Cubic FrAt from first principles

The starting structure is a guess, made by putting other elements into another crystal's structure, with its cell estimated from like compounds, by learned potentials and a fit to DFT's volumes.

Structure relaxed by HSE06 in the program VASP. Also run on that structure: LAK (VASP). Relaxed separately: r2SCAN (VASP) and the machine-learned potential PET-MAD-S 1.6.

Computing times, on virtual CPUs of a shared Intel Xeon server
Method | k-points | One run
HSE06 (VASP) | 3×3×3 | 36 s on 1 CPU
r2SCAN (VASP) | 6×6×6 | 34 s on 1 CPU
LAK (VASP) | 6×6×6 | 68 s on 1 CPU
TASK (VASP) | 6×6×6 | 26 s on 1 CPU
PET-MAD-S 1.6 | n/a | under 1 s on 1 CPU
One run is the wall time to compute the 2-atom cell from scratch, at fixed geometry with those k-points, plus any analysis of its bands, orbitals and charges, which differs between methods. Semilocal runs correct the energies, forces and stresses of HSE06 (VASP) for a coarse k-mesh, and a single run's time leaves them out.

Spin-orbit coupling splits the 6p bands of At by 2 eV or more, so the gaps, masses and densities of states of a method without it are rough. The HSE06 k-mesh is coarse, which can put its gap about 0.05 eV off.

data_FrAt
_symmetry_space_group_name_H-M 'Pm-3m'
_symmetry_Int_Tables_number 221
_cell_length_a 4.804
_cell_length_b 4.804
_cell_length_c 4.804
_cell_angle_alpha 90
_cell_angle_beta 90
_cell_angle_gamma 90
loop_
_atom_site_label
_atom_site_fract_x
_atom_site_fract_y
_atom_site_fract_z
At1 0.5 0.5 0.5
Fr1 0 0 0

At 0 K, PBEsol in the program VASP finds no imaginary vibration at the zone centre.

Property | Method and value
Band gap (eV) | HSE06 gives 3.41, r2SCAN gives 3.17, LAK gives 2.85
Formation energy (eV/atom) | HSE06 gives −1.730, r2SCAN gives −1.763, PET-MAD-S 1.6 gives −1.602
Volume per atom (Å³) | HSE06 gives 55.42, r2SCAN gives 54.98, PET-MAD-S 1.6 gives 60.05
Bulk modulus (GPa) | PET-MAD-S 1.6 gives 6
Harmonic-mean electron mass (m_e) | r2SCAN gives 0.217, LAK gives 0.203
Harmonic-mean hole mass (m_e) | r2SCAN gives 0.93, LAK gives 0.91
Shear modulus (GPa) | PET-MAD-S 1.6 gives 5

In HSE06 the gap is indirect; the conduction edge is mainly Fr s and At s. TASK in the program VASP disagrees on the band gap, giving 5.16 eV.